Relaxed surfaces of BiAsO3 (P21)

Miller indices refer to the conventional cell with roughly a = 4.5 Å, b = 5.5 Å, c = 6.4 Å, beta = 104.5°. A slab's termination, or an adsorbate's site, needn't be the most stable one. Unless it was free, the lattice is the bulk crystal's, which may come from another functional.

A (001) slab (4 As, 4 Bi and 12 O atoms), relaxed in r2SCAN+D4:
20
Lattice="4.4488 0 0 0 5.4328 0 0 0 24.9877" pbc="T T F"
As 2.298 1.538 7.101
O 0.571 1.165 7.262
O 2.677 5.403 7.889
Bi 0.28 4.62 8.047
O 2.509 2.621 8.51
O 0.346 5.367 10.033
Bi 2.577 1.885 10.497
O 0.175 2.723 10.507
O 2.271 3.883 11.318
As 0.53 4.22 11.394
As 0.801 1.503 13.594
O 3.509 1.167 13.67
O 1.156 0.006 14.48
Bi 3.203 4.601 14.49
O 0.985 2.651 14.954
O 3.271 5.337 16.477
Bi 1.051 1.903 16.941
O 3.103 2.687 17.099
O 0.76 3.881 17.726
As 3.482 4.255 17.887
